Relaxed surfaces of VGe2 (P6222)

Miller indices refer to the conventional cell with roughly a = 4.7 Å, c = 6.6 Å. A slab's termination, or an adsorbate's site, needn't be the most stable one. Unless it was free, the lattice is the bulk crystal's, which may come from another functional.

A (11-21) slab (30 Ge and 15 V atoms, net moment 3.8 μB), relaxed in r2SCAN:
45
Lattice="8.1317 0 0 3.9253 7.1215 0 0 0 24.2921" pbc="T T F"
Ge 3.634 1.398 7.225
Ge 8.967 6.214 7.213
Ge 6.071 6.475 7.426
Ge 8.511 2.035 7.509
V 2.325 3.797 7.477
Ge 4.92 3.585 7.778
V 7.384 4.332 7.801
Ge 3.46 6.019 7.975
V 6.185 1.223 8.142
Ge 2.31 2.11 9.419
Ge 9.111 4.614 9.579
V 7.688 6.946 9.579
V 0.54 0.318 9.826
Ge 5.864 5.093 9.793
Ge 7.34 2.713 9.892
Ge 4.782 2.113 10.193
V 3.419 4.399 10.286
Ge 10.155 6.798 10.274
Ge 2.324 0.597 11.736
V 9.055 2.964 11.794
Ge 7.629 5.345 11.776
Ge 7.29 1.104 12.146
V 5.898 3.462 12.146
Ge 4.49 5.844 12.146
V 4.809 0.456 12.499
Ge 3.413 2.854 12.516
Ge 10.131 5.209 12.556
Ge 0.92 1.344 14.018
V 6.273 6.085 14.006
Ge 7.617 3.788 14.099
Ge 5.857 1.837 14.401
Ge 4.485 4.278 14.499
V 11.237 6.636 14.466
Ge 3.337 1.203 14.713
V 1.982 3.576 14.713
Ge 8.814 5.951 14.873
V 7.72 2.13 16.15
Ge 4.834 6.831 16.317
V 4.418 2.58 16.491
Ge 6.261 4.378 16.514
Ge 5.885 0.485 16.783
V 7.329 6.752 16.815
Ge 3.175 4.764 16.866
Ge 2.005 2.102 17.079
Ge 8.797 4.448 17.067

A (11-20) slab (60 Ge and 30 V atoms, net moment 16.6 μB), relaxed in r2SCAN:
90
Lattice="8.271 0 0 0 13.1638 0 0 0 26.4981" pbc="T T F"
Ge 6.96 9.684 7.171
Ge 1.311 10.062 7.171
V 4.135 9.873 7.368
Ge 3.518 7.591 8.198
Ge 4.753 12.154 8.198
Ge 0.791 1.21 8.439
Ge 3.482 1.168 8.37
Ge 4.789 5.414 8.37
Ge 7.48 5.372 8.439
Ge 0.698 7.776 8.424
Ge 7.573 11.97 8.424
V 6.264 1.005 8.643
V 2.007 5.577 8.643
V 6.234 7.638 8.601
V 2.037 12.108 8.601
Ge 2.572 3.224 9.465
Ge 5.699 3.358 9.465
Ge 2.727 9.785 9.59
Ge 5.544 9.961 9.59
V 0 3.291 9.704
V 0 9.873 9.707
Ge 4.783 1.131 10.794
Ge 3.488 5.451 10.794
Ge 4.76 7.69 10.777
Ge 3.511 12.056 10.777
V 2.091 1.062 10.899
Ge 7.637 1.074 10.875
Ge 0.634 5.508 10.875
V 6.18 5.52 10.899
V 2.067 7.664 10.871
Ge 7.581 7.67 10.869
Ge 0.69 12.076 10.869
V 6.204 12.082 10.871
Ge 1.408 3.296 11.993
V 4.135 3.291 12.012
Ge 6.863 3.286 11.993
V 4.135 9.873 12.046
Ge 1.39 9.875 12.06
Ge 6.881 9.87 12.06
Ge 3.466 1.103 13.23
V 6.215 1.094 13.246
V 2.056 5.488 13.246
Ge 4.805 5.479 13.23
Ge 3.44 7.696 13.233
Ge 4.831 12.05 13.233
Ge 0.695 1.114 13.265
Ge 7.576 5.468 13.265
Ge 0.669 7.685 13.268
V 6.191 7.676 13.252
V 2.08 12.07 13.252
Ge 7.602 12.061 13.268
Ge 2.745 3.293 14.438
Ge 5.526 3.288 14.438
V 0 3.291 14.452
V 0 9.873 14.486
Ge 2.727 9.878 14.505
Ge 5.543 9.868 14.505
V 2.069 1.082 15.627
Ge 4.825 1.088 15.629
Ge 3.446 5.494 15.629
V 6.202 5.5 15.627
V 2.045 7.644 15.599
Ge 4.77 7.656 15.623
Ge 3.501 12.09 15.623
V 6.226 12.101 15.599
Ge 7.646 1.108 15.721
Ge 0.625 5.474 15.721
Ge 7.623 7.713 15.705
Ge 0.648 12.033 15.705
V 4.135 3.291 16.791
V 4.135 9.873 16.794
Ge 1.408 3.203 16.909
Ge 6.863 3.379 16.909
Ge 1.564 9.805 17.034
Ge 6.707 9.94 17.034
V 6.173 1.056 17.897
V 2.098 5.526 17.897
V 6.143 7.587 17.855
V 2.128 12.159 17.855
Ge 3.437 1.194 18.074
Ge 4.834 5.388 18.074
Ge 0.653 7.749 18.128
Ge 3.345 7.792 18.059
Ge 4.926 11.954 18.059
Ge 7.618 11.996 18.128
Ge 0.618 1.01 18.301
Ge 7.653 5.572 18.301
V 0 3.291 19.13
Ge 5.446 3.102 19.327
Ge 2.825 3.48 19.327

A (0001) slab (12 Ge and 6 V atoms, net moment 3.2 μB), relaxed in r2SCAN:
18
Lattice="4.7753 0 0 -2.3876 4.1355 0 0 0 25.5298" pbc="T T F"
Ge 1.274 0.663 7.138
Ge 1.114 3.473 7.138
V -1.194 2.068 7.386
Ge 0.047 1.34 9.444
Ge 2.34 2.796 9.444
V 2.388 0 9.516
Ge 3.591 0.698 11.665
V 1.194 2.068 11.666
Ge -1.204 3.437 11.665
Ge 1.184 0.698 13.865
V -1.194 2.068 13.864
Ge 1.204 3.437 13.865
V 2.388 0 16.014
Ge -0.047 1.34 16.085
Ge 2.435 2.796 16.085
V 1.194 2.068 18.144
Ge 3.501 0.663 18.392
Ge -1.114 3.473 18.392

A (10-10) slab (36 Ge and 18 V atoms, net moment 5.5 μB), relaxed in r2SCAN with the first 22 atoms held:
54
Lattice="6.5819 0 0 0 9.5505 0 0 0 26.9665" pbc="T T F"
Ge 3.291 1.191 11.415
Ge 5.485 3.585 11.415
Ge 3.291 5.966 11.415
Ge 5.485 8.36 11.415
V 1.097 2.388 12.103
V 1.097 7.163 12.103
Ge 5.485 1.191 12.79
Ge 3.291 3.585 12.79
Ge 5.485 5.966 12.79
Ge 3.291 8.36 12.79
Ge 1.097 0 13.478
Ge 1.097 4.775 13.478
V 3.291 1.194 14.171
V 5.485 3.581 14.171
V 3.291 5.969 14.171
V 5.485 8.357 14.171
Ge 1.097 2.388 14.864
Ge 1.097 7.163 14.864
Ge 5.485 1.197 15.551
Ge 3.291 3.578 15.551
Ge 5.485 5.972 15.551
Ge 3.291 8.354 15.551
Ge 5.475 1.439 7.246
Ge 5.475 6.214 7.246
V 0.914 0.102 8.257
V 0.914 4.877 8.257
Ge 3.353 0.833 8.441
Ge 3.353 5.609 8.441
Ge 5.3 3.599 8.561
Ge 5.3 8.374 8.561
Ge 1.103 2.468 9.247
Ge 1.103 7.243 9.247
V 5.503 1.152 10.035
V 5.503 5.927 10.035
V 3.263 3.571 10.105
V 3.263 8.346 10.105
Ge 1.102 0.016 10.81
Ge 1.102 4.791 10.81
V 1.08 4.76 16.187
V 1.08 9.536 16.187
Ge 3.212 1.212 16.88
Ge 3.212 5.987 16.88
Ge 5.513 3.539 17.112
Ge 5.513 8.315 17.112
Ge 1.09 2.375 17.753
Ge 1.09 7.15 17.753
V 5.498 1.09 18.153
V 3.226 3.652 18.226
V 5.498 5.865 18.153
V 3.226 8.427 18.226
Ge 1.046 4.769 19.043
Ge 1.046 9.544 19.043
Ge 3.395 1.3 19.472
Ge 3.395 6.075 19.472
